Relaxed structures from a DFT study of an O vacancy near the interface of amorphous HfO2 on amorphous InGaZn4O7

They can include metastable forms and reference structures, such as a clean host or a free molecule. Learned potentials proposed many of the starting structures, and made any amorphous part.

A periodic cell (Ga11Hf40In11O156Zn44), relaxed in r2SCAN:
262
Lattice="11 0 0 0 11 0 0 0 26.5684" pbc="T T T"
O 4.381 8.6 0.15
O 10.95 7.083 0.528
O 2.949 6.462 0.669
In 1.476 2.457 0.902
O 6.771 8.955 0.92
O 9.723 9.461 0.876
Zn 7.32 7.086 1.082
Zn 0.162 10.754 1.081
O 6.165 5.531 1.318
Zn 5.881 1.77 1.442
O 1.288 4.441 1.475
Zn 2.852 8.345 1.458
O 5.142 10.956 1.55
O 1.848 9.931 1.565
In 8 10.498 1.571
Zn 4.425 6.014 1.985
O 10.862 1.532 2.058
Zn 3.311 0.022 2.238
Zn 10.186 7.886 2.156
O 7.788 1.42 2.309
Zn 5.531 9.132 2.499
O 2.601 1.816 2.557
O 5.378 3.225 2.584
O 8.891 4.097 2.658
Zn 6.912 4.339 2.694
O 8.431 7.206 2.747
Ga 9.297 2.332 2.771
O 4.228 7.806 2.892
Zn 1.483 5.181 3.204
O 3.462 5.423 3.619
O 0.122 6.534 3.606
O 7.061 9.939 3.58
Zn 0.966 1.831 3.835
In 3.729 3.205 3.767
O 10.204 9.171 3.942
In 9.061 5.667 4.104
O 3.981 10.598 4.098
Zn 8.167 8.556 4.301
Zn 5.807 0.232 4.388
O 1.708 3.558 4.417
O 9.933 1.866 4.512
O 7.096 4.874 4.614
Ga 3.614 7.051 4.626
O 2.185 8.382 4.625
Ga 0.395 7.964 4.752
Zn 10.15 10.922 4.763
O 5.054 2.058 5.047
O 1.214 0.285 5.273
Ga 2.719 10.061 5.254
Zn 6.383 3.363 5.486
O 8.275 7.193 5.645
O 5.073 7.404 5.699
O 10.066 4.969 5.84
Zn 1.077 4.686 5.917
Zn 9.59 3.071 6.1
Zn 6.526 6.143 6.082
O 2.423 6.099 6.237
O 9.247 10.642 6.443
O 6.122 10.851 6.372
O 0.111 7.862 6.56
Zn 5.42 8.998 6.732
Zn 4.71 1.286 6.777
O 7.789 2.462 6.759
Ga 1.034 1.239 6.938
O 0.471 3.008 6.89
O 5.353 4.522 6.874
O 3.335 9.465 6.943
Ga 7.757 0.553 7.005
In 9.462 6.561 7.31
O 2.883 1.121 7.409
Zn 3.703 5.292 7.482
Zn 2.023 7.705 7.497
Zn 10.377 9.478 7.493
O 7.632 5.54 7.963
O 6.369 8.36 8.35
In 6.586 3.673 8.416
O 5.246 2.029 8.507
Ga 2.704 10.507 8.486
O 1.218 9.312 8.611
Zn 0.632 3.88 8.694
O 10.686 5.563 8.711
O 7.658 0.312 8.803
O 9.403 8.342 8.794
O 2.61 4.166 8.877
O 3.42 6.975 8.852
Ga 0.252 0.945 9.24
Zn 3.32 2.367 9.204
Zn 4.666 8.363 9.443
In 6.781 6.485 9.61
O 4.194 10.245 9.625
Zn 5.738 0.591 9.697
O 10.663 2.595 9.79
In 7.731 9.377 9.803
O 2.052 0.794 9.877
O 5.345 4.946 10.007
O 10.121 10.931 10.279
Zn 8.302 1.4 10.417
O 7.38 3.164 10.408
In 3.276 5.542 10.434
Ga 10.317 5.946 10.443
In 10.965 8.996 10.37
O 8.468 6.154 10.886
O 6.084 8.024 10.858
O 4.111 2.126 11.033
O 0.615 7.132 10.992
O 6.931 0.01 11.136
Zn 5.586 3.409 11.352
In 3.31 0.006 11.542
O 8.98 8.914 11.508
Zn 8.462 4.29 11.631
Zn 10.821 2.622 11.717
O 10.456 4.572 11.699
O 1.567 9.774 11.888
O 2.303 4.611 12.07
O 3.737 6.901 12.089
Zn 2.09 7.95 12.173
Zn 9.423 10.688 12.215
O 9.109 1.637 12.284
Zn 2.764 2.686 12.385
Zn 8.321 7.419 12.544
Ga 5.185 7.971 12.568
O 4.703 9.754 12.585
O 1.035 1.835 12.964
Zn 6.37 10.804 12.963
Zn 0.575 5.445 13.071
O 5.156 4.038 13.162
O 6.566 7.051 13.411
O 3.72 0.957 13.455
O 8.198 4.129 13.554
Zn 3.499 5.141 13.605
Zn 1.033 10.891 13.696
O 6.555 1.641 13.796
O 1.388 7.124 13.764
Ga 8.287 2.298 13.858
O 9.56 6.684 13.875
O 10.206 9.999 13.857
Zn 6.499 5.111 13.961
Zn 10.752 8.148 14.323
O 7.157 9.603 14.291
O 2.959 3.226 14.384
O 10.937 4.283 14.634
Zn 4.078 10.276 14.602
Hf 4.813 2.255 14.677
O 4.521 8.22 14.72
O 2.178 9.734 14.857
Hf 1.146 2.71 14.979
O 9.321 1.539 15.178
Hf 9.283 5.276 15.336
O 3.108 5.77 15.428
Hf 2.58 7.726 15.411
Hf 8.745 10.342 15.365
Hf 6.51 7.859 15.528
O 0.99 0.872 15.596
O 7.264 5.907 15.606
O 4.765 0.699 16.012
O 5.102 3.778 16.036
O 0.647 7.947 16.148
O 8.473 8.358 16.108
O 8.199 3.772 16.223
O 7.539 0.47 16.546
O 10.257 10.009 16.608
O 1.838 3.324 16.807
Hf 1.313 10.286 16.862
O 5.374 6.572 17.013
O 5.876 9.109 17.014
Hf 3.387 4.649 17.117
O 9.813 6.034 17.121
Hf 8.732 2.08 17.218
O 2.904 8.787 17.174
Hf 6.598 4.72 17.37
Hf 10.099 8.04 17.46
Hf 5.842 0.077 17.665
O 1.94 0.705 18.082
O 10.247 3.521 18.061
Hf 4.465 7.928 18.188
O 10.145 1.035 18.297
O 7.237 2.859 18.324
O 2.967 6.237 18.315
Hf 0.902 2.312 18.517
O 4.881 4.271 18.498
O 0.333 9.392 18.637
O 7.677 5.811 18.736
O 8.748 8.662 18.916
O 7.478 0.28 19.014
O 4.718 9.884 18.965
O 5.079 1.492 19.208
O 2.304 3.802 19.224
Hf 9.557 5.111 19.185
O 0.272 6.839 19.315
Hf 9.347 10.606 19.565
O 5.622 7.419 19.832
Hf 4.177 3.23 20.086
Hf 1.828 5.672 20.088
Hf 7.194 1.983 20.316
Hf 7.649 7.69 20.298
O 8.638 3.629 20.377
Hf 1.056 8.771 20.372
O 0.619 1.995 20.52
O 2.737 7.57 20.622
O 2.378 10.313 20.559
Hf 4.338 10.969 20.557
O 10.934 4.668 20.736
O 8.967 1.113 20.852
O 8.964 6.398 20.938
O 5.884 3.409 21.112
O 10.862 10.34 21.051
O 3.317 1.669 21.188
O 3.568 5.005 21.187
O 8.333 9.508 21.284
O 6.144 0.513 21.434
Hf 9.998 2.733 21.572
Hf 4.672 7.366 21.668
Hf 1.568 0.712 21.844
O 4.684 9.435 21.892
O 10.941 7.981 22.055
O 6.688 7.98 22.164
O 1.393 5.933 22.31
Hf 10.206 5.886 22.471
O 5.728 5.871 22.646
O 7.84 2.522 22.675
Hf 6.561 10.035 22.725
Hf 9.86 9.858 22.84
O 10.828 1.147 22.951
O 1.73 3.259 22.993
Hf 6.529 4.055 22.979
O 1.635 9.717 23
Hf 2.955 4.684 23.141
O 10.285 3.932 23.201
O 8.256 5.472 23.439
O 3.552 7.258 23.364
Hf 1.525 7.707 23.453
O 4.611 3.471 23.644
O 8.26 10.873 23.563
O 2.346 0.99 23.793
O 8.819 8.25 23.774
Hf 7.089 7.064 24.09
O 5.703 0.578 24.236
Hf 0.527 2.457 24.509
O 10.948 6.707 24.456
O 6.029 8.876 24.515
Hf 7.74 1.496 24.659
O 10.767 9.654 24.725
Hf 4.04 1.876 24.866
Zn 9.12 4.132 24.896
O 2.459 5.649 24.874
O 7.167 3.565 24.979
Hf 1.824 10.42 24.999
O 9.528 2.076 25.113
O 5.585 6.102 25.261
O 2.137 8.402 25.28
Hf 3.895 7.148 25.481
O 2.374 2.881 25.633
Hf 9.845 8.073 25.627
O 10.957 4.098 25.732
O 3.644 0.009 25.774
O 8.178 6.985 25.901
O 0.801 0.848 26.07
Hf 5.537 10.17 26.072
O 7.265 0.371 26.321
Zn 5.89 4.383 26.272
O 5.1 2.581 26.388
Hf 1.092 5.6 26.411

A periodic cell (Ga11Hf40In11O156Zn44, charge +2), relaxed in r2SCAN:
262
Lattice="11 0 0 0 11 0 0 0 26.5684" pbc="T T T"
O 4.345 8.564 0.215
O 10.929 7.106 0.593
In 1.447 2.458 0.846
O 2.835 6.439 0.826
O 9.684 9.495 0.844
O 6.766 8.898 0.935
Zn 0.173 10.724 1.025
Zn 7.364 7.037 1.101
O 6.212 5.483 1.338
Zn 5.867 1.758 1.422
O 1.117 4.407 1.434
Zn 2.832 8.358 1.519
In 7.949 10.483 1.574
O 5.153 10.929 1.572
O 1.828 9.945 1.688
O 10.843 1.495 2.002
Zn 4.492 5.964 1.995
Zn 10.114 8.002 2.122
Zn 3.328 0.051 2.232
O 7.761 1.363 2.42
Zn 5.517 9.066 2.502
O 2.583 1.889 2.562
O 5.379 3.213 2.585
O 8.921 4.021 2.687
Zn 6.948 4.286 2.712
Zn 1.716 5.563 2.737
Ga 9.301 2.259 2.799
O 8.529 7.085 2.778
O 4.253 7.697 2.935
O 3.429 5.285 3.63
O 7.098 9.821 3.584
Zn 0.968 1.676 3.677
In 3.784 3.128 3.843
O 0.329 6.222 3.935
O 10.27 9.05 3.935
O 4.044 10.562 4.061
In 9.166 5.519 4.16
Zn 5.888 0.18 4.344
Zn 8.171 8.421 4.291
O 10.053 1.789 4.513
O 7.17 4.817 4.636
O 2.226 8.318 4.567
Ga 3.662 6.966 4.671
Ga 0.454 7.885 4.776
Zn 10.249 10.825 4.789
O 5.166 1.988 5.032
O 1.901 3.087 5.082
O 1.299 0.193 5.172
Ga 2.784 9.977 5.192
Zn 6.48 3.296 5.493
Zn 1.105 4.952 5.562
O 8.426 7.063 5.631
O 5.166 7.345 5.678
O 10.202 4.695 5.963
Zn 6.586 6.069 6.102
Zn 9.671 2.825 6.22
O 2.551 6.114 6.161
Ga 1.596 1.709 6.3
O 6.175 10.766 6.335
O 9.303 10.609 6.443
O 0.188 7.764 6.591
Zn 5.44 8.942 6.718
Zn 4.886 1.243 6.785
O 7.815 2.374 6.777
O 5.376 4.458 6.855
O 3.338 9.415 6.916
Ga 7.786 0.468 7.006
O 3.014 1.106 7.256
O 0.213 2.089 7.447
In 9.493 6.494 7.36
Zn 3.746 5.276 7.465
Zn 2.068 7.738 7.478
Zn 10.348 9.383 7.454
O 7.627 5.531 7.964
In 6.596 3.667 8.433
O 6.341 8.337 8.351
Ga 2.675 10.574 8.38
O 5.252 2.027 8.525
O 1.115 9.523 8.48
O 7.594 0.271 8.793
Zn 0.656 3.953 8.761
O 2.598 4.185 8.796
O 10.71 5.593 8.762
O 3.397 7.008 8.821
O 9.382 8.31 8.787
Ga 0.214 1.236 9.242
Zn 3.362 2.427 9.18
Zn 4.638 8.407 9.465
O 1.993 0.937 9.639
In 6.749 6.503 9.607
O 4.112 10.292 9.592
Zn 5.723 0.573 9.708
In 7.712 9.369 9.802
O 10.629 2.802 9.921
O 5.309 4.957 9.976
O 10.073 0.07 10.069
In 10.97 9.16 10.311
Zn 8.278 1.411 10.416
O 7.369 3.19 10.419
In 3.258 5.598 10.424
Ga 10.314 6.071 10.477
O 8.449 6.228 10.876
O 0.623 7.285 10.9
O 6.083 8.075 10.854
O 4.062 2.139 11.019
O 6.926 0.039 11.144
Zn 5.566 3.426 11.359
In 3.307 0.07 11.524
O 9.021 9.003 11.474
Zn 8.452 4.364 11.621
Zn 10.776 2.764 11.839
O 10.443 4.718 11.756
O 1.552 9.897 11.806
O 2.309 4.657 12.05
O 3.71 7.013 12.002
Zn 2.059 8.048 12.123
Zn 9.38 10.748 12.224
O 9.1 1.67 12.284
Zn 2.742 2.732 12.406
Zn 8.318 7.501 12.543
Ga 5.162 8.025 12.58
O 4.691 9.818 12.563
O 1.013 1.897 12.99
Zn 6.354 10.848 12.975
O 5.132 4.079 13.146
Zn 0.548 5.534 13.135
O 3.686 1.013 13.444
O 6.56 7.088 13.387
O 8.183 4.163 13.538
Zn 3.475 5.16 13.618
O 1.382 7.21 13.716
Zn 1.004 10.975 13.726
O 6.529 1.684 13.786
O 10.2 10.054 13.843
Ga 8.261 2.336 13.861
Zn 6.484 5.149 13.942
O 9.548 6.741 13.875
Zn 10.74 8.209 14.326
O 7.17 9.625 14.261
O 2.942 3.274 14.395
O 10.919 4.333 14.65
Zn 4.053 10.324 14.589
Hf 4.793 2.29 14.687
O 4.515 8.257 14.669
O 2.152 9.787 14.842
Hf 1.135 2.769 15.019
O 9.298 1.566 15.169
Hf 9.257 5.326 15.343
O 3.076 5.818 15.421
Hf 2.565 7.777 15.384
Hf 8.737 10.371 15.365
Hf 6.502 7.888 15.512
O 0.974 0.93 15.628
O 7.24 5.937 15.597
O 4.75 0.721 15.999
O 5.087 3.818 16.025
O 0.636 7.944 16.13
O 8.458 8.385 16.105
O 8.188 3.804 16.216
O 7.528 0.487 16.546
O 10.261 10.024 16.587
O 1.838 3.379 16.832
Hf 1.309 10.32 16.877
O 5.334 6.576 17.001
O 5.857 9.122 16.994
Hf 3.381 4.714 17.128
O 9.79 6.057 17.137
Hf 8.725 2.107 17.207
O 2.898 8.809 17.152
Hf 6.578 4.728 17.365
Hf 10.089 8.063 17.451
Hf 5.827 0.088 17.659
O 1.936 0.734 18.095
O 10.23 3.535 18.058
Hf 4.452 7.938 18.181
O 10.121 1.043 18.296
O 7.214 2.857 18.307
O 2.96 6.27 18.364
Hf 0.887 2.333 18.526
O 4.861 4.273 18.498
O 0.328 9.402 18.622
O 7.646 5.818 18.74
O 8.741 8.655 18.924
O 7.449 0.261 19.013
O 4.71 9.887 18.958
O 5.07 1.493 19.214
Hf 9.525 5.118 19.189
O 2.278 3.813 19.261
O 0.27 6.856 19.347
Hf 9.324 10.608 19.554
O 5.581 7.416 19.847
Hf 4.154 3.228 20.086
Hf 1.804 5.669 20.13
Hf 7.16 1.966 20.3
Hf 7.619 7.684 20.296
O 8.61 3.615 20.368
Hf 1.02 8.754 20.372
O 0.585 1.99 20.52
O 2.355 10.299 20.538
Hf 4.317 10.955 20.555
O 10.9 4.675 20.748
O 2.679 7.557 20.725
O 8.931 1.094 20.855
O 8.932 6.389 20.941
O 10.831 10.316 21.049
O 5.866 3.399 21.111
O 3.292 1.659 21.17
O 3.561 5.009 21.219
O 8.297 9.493 21.293
O 6.119 0.499 21.442
Hf 9.958 2.715 21.566
Hf 4.646 7.339 21.691
Hf 1.549 0.698 21.817
O 4.655 9.415 21.898
O 10.907 7.956 22.079
O 6.662 7.954 22.18
O 1.363 5.897 22.365
Hf 10.176 5.867 22.467
O 7.83 2.5 22.687
O 5.705 5.853 22.702
Hf 6.526 10.013 22.725
Hf 9.819 9.836 22.828
O 10.812 1.115 22.945
O 1.719 3.244 22.986
Hf 6.509 4.028 22.972
O 1.646 9.689 22.975
O 10.263 3.902 23.197
Hf 2.947 4.665 23.169
O 8.24 5.451 23.446
O 3.538 7.213 23.416
Hf 1.518 7.702 23.439
O 4.597 3.439 23.645
O 8.227 10.835 23.585
O 2.351 0.965 23.765
O 8.8 8.218 23.79
Hf 7.057 7.036 24.107
O 5.676 0.545 24.251
Hf 0.5 2.432 24.472
O 10.959 6.681 24.52
O 6.001 8.848 24.538
Hf 7.72 1.472 24.657
O 10.768 9.625 24.701
Hf 4.028 1.843 24.854
Zn 9.078 4.098 24.877
O 7.134 3.537 24.981
O 2.479 5.589 24.962
Hf 1.817 10.399 24.956
O 9.508 2.037 25.113
O 5.55 6.1 25.321
O 2.122 8.38 25.289
Hf 3.846 7.113 25.533
O 2.347 2.852 25.6
Hf 9.824 8.067 25.619
O 10.908 4.069 25.705
O 3.621 10.974 25.789
O 8.179 6.947 25.909
O 0.8 0.815 26.048
Hf 5.511 10.134 26.077
Zn 5.869 4.357 26.269
Hf 0.981 5.601 26.337
O 7.208 0.383 26.355
O 5.052 2.57 26.398

A periodic cell (Ga11Hf40In11O156Zn44, charge +2), relaxed in r2SCAN:
262
Lattice="11 0 0 0 11 0 0 0 26.5684" pbc="T T T"
O 4.356 8.556 0.213
O 10.938 7.098 0.595
In 1.476 2.449 0.841
O 2.844 6.437 0.83
O 9.705 9.491 0.847
O 6.79 8.897 0.916
Zn 0.197 10.718 1.024
Zn 7.396 7.035 1.104
O 6.241 5.48 1.326
Zn 5.894 1.738 1.397
O 1.136 4.398 1.435
Zn 2.845 8.356 1.509
In 7.969 10.481 1.567
O 5.158 10.912 1.587
O 1.834 9.93 1.724
O 10.876 1.492 1.994
Zn 4.519 5.963 1.964
Zn 10.153 8.008 2.133
Zn 3.342 0.024 2.268
O 7.8 1.358 2.409
Zn 5.553 9.053 2.487
O 2.615 1.876 2.551
O 5.427 3.196 2.566
O 8.953 4.021 2.677
Zn 6.983 4.283 2.693
Zn 1.753 5.572 2.719
Ga 9.335 2.258 2.787
O 8.557 7.096 2.78
O 4.29 7.689 2.923
O 3.474 5.273 3.602
O 7.116 9.81 3.581
Zn 1.002 1.66 3.667
In 3.828 3.11 3.816
O 0.373 6.213 3.95
O 10.323 9.026 3.954
O 4.04 10.542 4.107
In 9.192 5.523 4.151
Zn 8.221 8.44 4.308
Zn 5.893 0.147 4.351
O 10.088 1.789 4.5
O 7.195 4.833 4.619
Ga 3.723 6.946 4.638
O 2.274 8.274 4.604
Ga 0.494 7.866 4.816
Zn 10.266 10.826 4.777
O 5.204 1.969 5.01
O 1.953 3.07 5.067
O 1.305 0.182 5.16
Ga 2.777 9.956 5.234
Zn 6.54 3.271 5.442
Zn 1.11 4.898 5.513
O 8.5 7.073 5.636
O 5.187 7.343 5.697
O 10.216 4.686 5.943
O 2.61 6.013 6.128
Zn 6.62 6.062 6.104
Zn 9.702 2.805 6.218
Ga 1.607 1.695 6.291
O 9.214 10.54 6.349
O 6.151 10.749 6.353
O 0.301 7.795 6.663
Zn 5.485 8.929 6.735
Zn 4.899 1.264 6.78
O 7.839 2.361 6.755
O 5.435 4.404 6.796
Ga 7.772 0.457 7.006
O 3.219 9.376 6.99
O 3.031 1.106 7.245
Zn 3.712 4.946 7.313
O 0.236 2.103 7.424
In 9.541 6.479 7.37
Zn 2.224 7.572 7.376
Zn 10.311 9.401 7.414
O 7.639 5.546 7.933
In 6.65 3.66 8.413
O 6.359 8.339 8.373
Ga 2.678 10.632 8.398
O 5.286 2.044 8.503
O 0.813 10.197 8.475
Zn 0.615 3.792 8.703
O 2.594 4.141 8.728
O 10.709 5.476 8.742
O 7.642 0.283 8.798
O 9.407 8.319 8.783
O 3.317 7.127 8.933
Zn 3.421 2.449 9.247
Ga 0.281 1.009 9.26
Zn 4.645 8.439 9.49
In 6.768 6.501 9.603
O 4.128 10.314 9.577
Zn 5.72 0.683 9.812
O 2.097 1.022 9.764
In 7.685 9.394 9.831
O 10.622 2.622 9.879
O 5.333 4.95 9.926
O 10.032 0.062 10.291
In 10.883 9.131 10.338
Zn 8.375 1.437 10.387
O 7.411 3.194 10.396
In 3.277 5.584 10.353
Ga 10.339 5.994 10.448
O 0.607 7.263 10.831
O 8.472 6.177 10.86
O 6.065 8.046 10.868
O 4.239 2.08 11.021
O 6.963 0.052 11.161
Zn 5.625 3.464 11.362
In 3.286 0.043 11.513
O 8.964 8.952 11.503
Zn 8.479 4.323 11.648
O 10.479 4.657 11.738
O 1.554 9.822 11.736
Zn 10.818 2.69 11.79
O 2.384 4.558 11.918
O 3.717 6.925 12.074
Zn 2.06 7.981 12.059
Zn 9.332 10.755 12.228
O 9.094 1.715 12.32
Zn 2.809 2.693 12.382
Zn 8.303 7.441 12.533
O 4.689 9.805 12.548
Ga 5.148 8.007 12.597
O 1.046 1.88 12.992
Zn 6.345 10.851 12.978
O 5.147 4.076 13.142
Zn 0.371 5.588 13.193
O 3.687 1.011 13.433
O 6.558 7.08 13.406
Zn 3.455 5.199 13.506
O 8.181 4.182 13.567
O 1.352 7.207 13.677
Zn 0.98 10.996 13.739
O 6.535 1.68 13.81
O 10.186 10.066 13.832
Ga 8.263 2.35 13.883
O 9.573 6.707 13.864
Zn 6.468 5.144 13.978
Zn 10.724 8.23 14.316
O 7.149 9.633 14.286
O 2.957 3.297 14.375
Zn 4.043 10.327 14.581
Hf 4.796 2.299 14.678
O 10.897 4.322 14.687
O 4.511 8.275 14.672
O 2.128 9.795 14.823
Hf 1.159 2.786 15.006
O 9.285 1.561 15.196
Hf 2.544 7.779 15.347
Hf 9.237 5.321 15.383
O 3.081 5.829 15.361
Hf 8.731 10.376 15.367
Hf 6.499 7.899 15.513
O 0.98 0.957 15.645
O 7.237 5.948 15.626
O 4.741 0.722 15.996
O 5.108 3.824 16.013
O 0.622 7.896 16.107
O 8.469 8.378 16.094
O 8.178 3.801 16.235
O 7.524 0.472 16.565
O 10.279 10.013 16.564
O 1.859 3.402 16.831
Hf 1.318 10.335 16.88
O 5.294 6.555 16.998
O 5.856 9.107 17.01
Hf 3.399 4.746 17.07
O 2.885 8.806 17.125
Hf 8.721 2.097 17.219
O 9.773 6.053 17.171
Hf 6.567 4.722 17.383
Hf 10.1 8.064 17.448
Hf 5.812 0.084 17.658
O 1.944 0.742 18.101
O 10.222 3.528 18.07
Hf 4.426 7.931 18.175
O 10.118 1.029 18.294
O 7.207 2.856 18.318
O 2.94 6.26 18.349
Hf 0.889 2.343 18.521
O 4.839 4.267 18.485
O 0.341 9.397 18.61
O 7.627 5.823 18.759
O 8.743 8.654 18.92
O 4.681 9.886 18.948
O 7.435 0.256 19.024
O 5.062 1.489 19.214
Hf 9.511 5.116 19.201
O 2.251 3.796 19.3
O 0.269 6.86 19.357
Hf 9.311 10.608 19.558
O 5.569 7.419 19.838
Hf 4.14 3.224 20.074
Hf 1.8 5.664 20.125
Hf 7.148 1.962 20.306
Hf 7.609 7.678 20.284
O 8.598 3.616 20.378
Hf 1.015 8.746 20.368
O 0.571 1.981 20.514
O 2.346 10.296 20.536
Hf 4.308 10.95 20.552
O 2.68 7.556 20.71
O 10.888 4.676 20.754
O 8.923 1.093 20.857
O 8.928 6.393 20.942
O 10.821 10.307 21.045
O 5.853 3.396 21.109
O 3.285 1.653 21.167
O 3.561 5.016 21.217
O 8.286 9.491 21.294
O 6.108 0.495 21.445
Hf 9.953 2.711 21.565
Hf 4.641 7.331 21.684
Hf 1.542 0.695 21.809
O 4.652 9.408 21.892
O 10.902 7.95 22.083
O 6.658 7.944 22.173
O 1.361 5.897 22.363
Hf 10.171 5.864 22.465
O 7.819 2.49 22.689
O 5.699 5.849 22.704
Hf 6.523 10.003 22.716
Hf 9.815 9.829 22.827
O 10.808 1.11 22.945
O 1.712 3.243 22.981
Hf 6.502 4.024 22.966
O 1.645 9.683 22.969
O 10.258 3.896 23.2
Hf 2.943 4.662 23.164
O 8.236 5.445 23.439
O 3.533 7.212 23.411
Hf 1.512 7.699 23.44
O 4.593 3.434 23.641
O 8.223 10.825 23.59
O 2.354 0.961 23.756
O 8.798 8.212 23.791
Hf 7.057 7.029 24.103
O 5.675 0.54 24.253
Hf 0.495 2.429 24.469
O 10.96 6.674 24.523
O 5.996 8.842 24.534
Hf 7.718 1.47 24.65
O 10.77 9.614 24.696
Hf 4.029 1.836 24.846
Zn 9.073 4.096 24.877
Hf 1.819 10.396 24.944
O 7.131 3.533 24.977
O 2.482 5.586 24.962
O 9.505 2.031 25.113
O 5.549 6.095 25.319
O 2.125 8.38 25.289
Hf 3.85 7.112 25.522
O 2.345 2.852 25.587
Hf 9.828 8.058 25.621
O 10.903 4.065 25.707
O 3.621 10.967 25.787
O 8.188 6.931 25.904
O 0.808 0.807 26.043
Hf 5.512 10.131 26.074
Zn 5.87 4.349 26.266
Hf 0.983 5.589 26.335
O 7.194 0.398 26.365
O 5.042 2.568 26.395
